Relaxed structures from a DFT study of NH2 adsorbed on Ir(111)

They can include metastable forms and reference structures, such as a clean host or a free molecule. Learned potentials proposed many of the starting structures, and made any amorphous part.

A slab (H2Ir96N), relaxed in rev-vdW-DF2 with the first 64 atoms held:
99
Lattice="10.9144 0 0 -5.4572 9.4522 0 0 0 27.5" pbc="T T F"
Ir 1.364 0.788 6
Ir 4.093 0.788 6
Ir 6.822 0.788 6
Ir 9.55 0.788 6
Ir 0 3.151 6
Ir 2.729 3.151 6
Ir 5.457 3.151 6
Ir 8.186 3.151 6
Ir -1.364 5.514 6
Ir 1.364 5.514 6
Ir 4.093 5.514 6
Ir 6.822 5.514 6
Ir -2.729 7.877 6
Ir 0 7.877 6
Ir 2.729 7.877 6
Ir 5.457 7.877 6
Ir 0 0 8.228
Ir 2.729 0 8.228
Ir 5.457 0 8.228
Ir 8.186 0 8.228
Ir -1.364 2.363 8.228
Ir 1.364 2.363 8.228
Ir 4.093 2.363 8.228
Ir 6.822 2.363 8.228
Ir -2.729 4.726 8.228
Ir 0 4.726 8.228
Ir 2.729 4.726 8.228
Ir 5.457 4.726 8.228
Ir -4.093 7.089 8.228
Ir -1.364 7.089 8.228
Ir 1.364 7.089 8.228
Ir 4.093 7.089 8.228
Ir 0 1.575 10.456
Ir 2.729 1.575 10.456
Ir 5.457 1.575 10.456
Ir 8.186 1.575 10.456
Ir -1.364 3.938 10.456
Ir 1.364 3.938 10.456
Ir 4.093 3.938 10.456
Ir 6.822 3.938 10.456
Ir -2.729 6.301 10.456
Ir 0 6.301 10.456
Ir 2.729 6.301 10.456
Ir 5.457 6.301 10.456
Ir -4.093 8.665 10.456
Ir -1.364 8.665 10.456
Ir 1.364 8.665 10.456
Ir 4.093 8.665 10.456
Ir 1.364 0.788 12.684
Ir 4.093 0.788 12.684
Ir 6.822 0.788 12.684
Ir 9.55 0.788 12.684
Ir 0 3.151 12.684
Ir 2.729 3.151 12.684
Ir 5.457 3.151 12.684
Ir 8.186 3.151 12.684
Ir -1.364 5.514 12.684
Ir 1.364 5.514 12.684
Ir 4.093 5.514 12.684
Ir 6.822 5.514 12.684
Ir -2.729 7.877 12.684
Ir 0 7.877 12.684
Ir 2.729 7.877 12.684
Ir 5.457 7.877 12.684
Ir 0.004 0.008 14.909
Ir 8.196 0.007 14.913
Ir 1.349 2.344 14.93
Ir 6.845 2.35 14.932
Ir -1.361 2.361 14.901
Ir 4.097 2.352 14.911
Ir 0.009 4.72 14.893
Ir 2.732 4.711 14.894
Ir 5.461 4.711 14.897
Ir 8.186 4.723 14.89
Ir -4.09 7.087 14.9
Ir -1.359 7.089 14.896
Ir 1.37 7.087 14.898
Ir 4.098 7.084 14.884
Ir -2.728 9.448 14.901
Ir 0.01 9.449 14.9
Ir 4.108 8.581 17.046
Ir 2.736 1.563 17.086
Ir 5.476 1.559 17.085
Ir 1.38 3.938 17.078
Ir 4.102 3.928 17.083
Ir 6.828 3.943 17.081
Ir -1.358 4.009 17.052
Ir -2.722 6.305 17.078
Ir 0.021 6.304 17.081
Ir 2.74 6.28 17.079
Ir 5.471 6.279 17.078
Ir -4.074 8.645 17.087
Ir 1.37 8.647 17.083
Ir -1.351 8.66 17.085
Ir 0.004 1.581 17.184
Ir 8.21 1.579 17.187
N 9.567 1.544 18.784
H 9.568 0.701 19.366
H -1.35 2.381 19.375

A slab (H2Ir96N), relaxed in rev-vdW-DF2 with the first 64 atoms held:
99
Lattice="10.9144 0 0 -5.4572 9.4522 0 0 0 27.5" pbc="T T F"
Ir 1.364 0.788 6
Ir 4.093 0.788 6
Ir 6.822 0.788 6
Ir 9.55 0.788 6
Ir 0 3.151 6
Ir 2.729 3.151 6
Ir 5.457 3.151 6
Ir 8.186 3.151 6
Ir -1.364 5.514 6
Ir 1.364 5.514 6
Ir 4.093 5.514 6
Ir 6.822 5.514 6
Ir -2.729 7.877 6
Ir 0 7.877 6
Ir 2.729 7.877 6
Ir 5.457 7.877 6
Ir 0 0 8.228
Ir 2.729 0 8.228
Ir 5.457 0 8.228
Ir 8.186 0 8.228
Ir -1.364 2.363 8.228
Ir 1.364 2.363 8.228
Ir 4.093 2.363 8.228
Ir 6.822 2.363 8.228
Ir -2.729 4.726 8.228
Ir 0 4.726 8.228
Ir 2.729 4.726 8.228
Ir 5.457 4.726 8.228
Ir -4.093 7.089 8.228
Ir -1.364 7.089 8.228
Ir 1.364 7.089 8.228
Ir 4.093 7.089 8.228
Ir 0 1.575 10.456
Ir 2.729 1.575 10.456
Ir 5.457 1.575 10.456
Ir 8.186 1.575 10.456
Ir -1.364 3.938 10.456
Ir 1.364 3.938 10.456
Ir 4.093 3.938 10.456
Ir 6.822 3.938 10.456
Ir -2.729 6.301 10.456
Ir 0 6.301 10.456
Ir 2.729 6.301 10.456
Ir 5.457 6.301 10.456
Ir -4.093 8.665 10.456
Ir -1.364 8.665 10.456
Ir 1.364 8.665 10.456
Ir 4.093 8.665 10.456
Ir 1.364 0.788 12.684
Ir 4.093 0.788 12.684
Ir 6.822 0.788 12.684
Ir 9.55 0.788 12.684
Ir 0 3.151 12.684
Ir 2.729 3.151 12.684
Ir 5.457 3.151 12.684
Ir 8.186 3.151 12.684
Ir -1.364 5.514 12.684
Ir 1.364 5.514 12.684
Ir 4.093 5.514 12.684
Ir 6.822 5.514 12.684
Ir -2.729 7.877 12.684
Ir 0 7.877 12.684
Ir 2.729 7.877 12.684
Ir 5.457 7.877 12.684
Ir 0.003 0.03 14.945
Ir 2.73 -0.001 14.899
Ir 8.195 0.001 14.899
Ir 1.34 2.346 14.945
Ir -1.358 2.36 14.913
Ir 4.091 2.363 14.896
Ir 6.825 2.362 14.898
Ir -2.726 4.723 14.898
Ir 0.004 4.718 14.899
Ir 2.729 4.717 14.896
Ir 5.46 4.725 14.895
Ir -4.093 7.091 14.896
Ir -1.36 7.088 14.898
Ir 1.368 7.087 14.899
Ir 4.101 7.094 14.896
Ir 0.003 9.449 14.898
Ir 2.783 1.563 17.076
Ir 5.475 1.569 17.082
Ir 8.169 1.57 17.075
Ir 4.107 3.934 17.079
Ir 6.829 3.934 17.083
Ir -1.367 3.955 17.075
Ir 1.385 3.96 17.079
Ir -2.714 6.29 17.082
Ir 0.016 6.297 17.082
Ir 2.741 6.295 17.087
Ir 5.468 6.292 17.079
Ir -4.055 8.624 17.076
Ir 4.085 8.636 17.079
Ir -1.349 8.656 17.086
Ir 1.376 8.653 17.082
Ir 0.042 1.553 17.221
N 0.006 1.57 19.15
H 0.735 1.141 19.719
H -0.742 2.007 19.687
